Relaxed structures from a DFT study of a 4-layer stack of MoSe2 in AbA BcB CaC BcB stacking; sites lettered from the bottom, anions in capitals

They can include metastable forms, forms that only their symmetry keeps from distorting, and reference structures, such as a clean host or a free molecule. Many lattices were held, and may come from another functional.

A free-standing sheet (4 Mo and 8 Se atoms), relaxed in r2SCAN+rVV10:
12
Lattice="2.8598 -1.6511 0 2.8598 1.6511 0 0 0 37" pbc="T T F"
Se 0 0 6.982
Mo 1.907 0 8.642
Se 0 0 10.304
Se 1.907 0 13.555
Mo 3.813 0 15.215
Se 1.907 0 16.877
Se 3.813 0 20.122
Mo 0 0 21.784
Se 3.813 0 23.445
Se 1.907 0 26.696
Mo 3.813 0 28.358
Se 1.907 0 30.018

A free-standing sheet (4 Mo and 8 Se atoms), relaxed in rev-vdW-DF2:
12
Lattice="2.8525 -1.6469 0 2.8525 1.6469 0 0 0 38" pbc="T T F"
Se 0 0 7.552
Mo 1.902 0 9.23
Se 0 0 10.911
Se 1.902 0 14.063
Mo 3.803 0 15.742
Se 1.902 0 17.423
Se 3.803 0 20.577
Mo 0 0 22.257
Se 3.803 0 23.936
Se 1.902 0 27.09
Mo 3.803 0 28.77
Se 1.902 0 30.448

A free-standing sheet (4 Mo and 8 Se atoms), relaxed in optB86b-vdW:
12
Lattice="2.8502 -1.6456 0 2.8502 1.6456 0 0 0 38" pbc="T T F"
Se 0 0 7.529
Mo 1.9 0 9.207
Se 0 0 10.889
Se 1.9 0 14.055
Mo 3.8 0 15.735
Se 1.9 0 17.416
Se 3.8 0 20.584
Mo 0 0 22.264
Se 3.8 0 23.945
Se 1.9 0 27.112
Mo 3.8 0 28.793
Se 1.9 0 30.471

A free-standing sheet (4 Mo and 8 Se atoms), relaxed in LDA:
12
Lattice="2.8095 -1.6221 0 2.8095 1.6221 0 0 0 37" pbc="T T F"
Se 0 0 7.284
Mo 1.873 0 8.945
Se 0 0 10.611
Se 1.873 0 13.65
Mo 3.746 0 15.312
Se 1.873 0 16.978
Se 3.746 0 20.022
Mo 0 0 21.686
Se 3.746 0 23.35
Se 1.873 0 26.39
Mo 3.746 0 28.055
Se 1.873 0 29.716
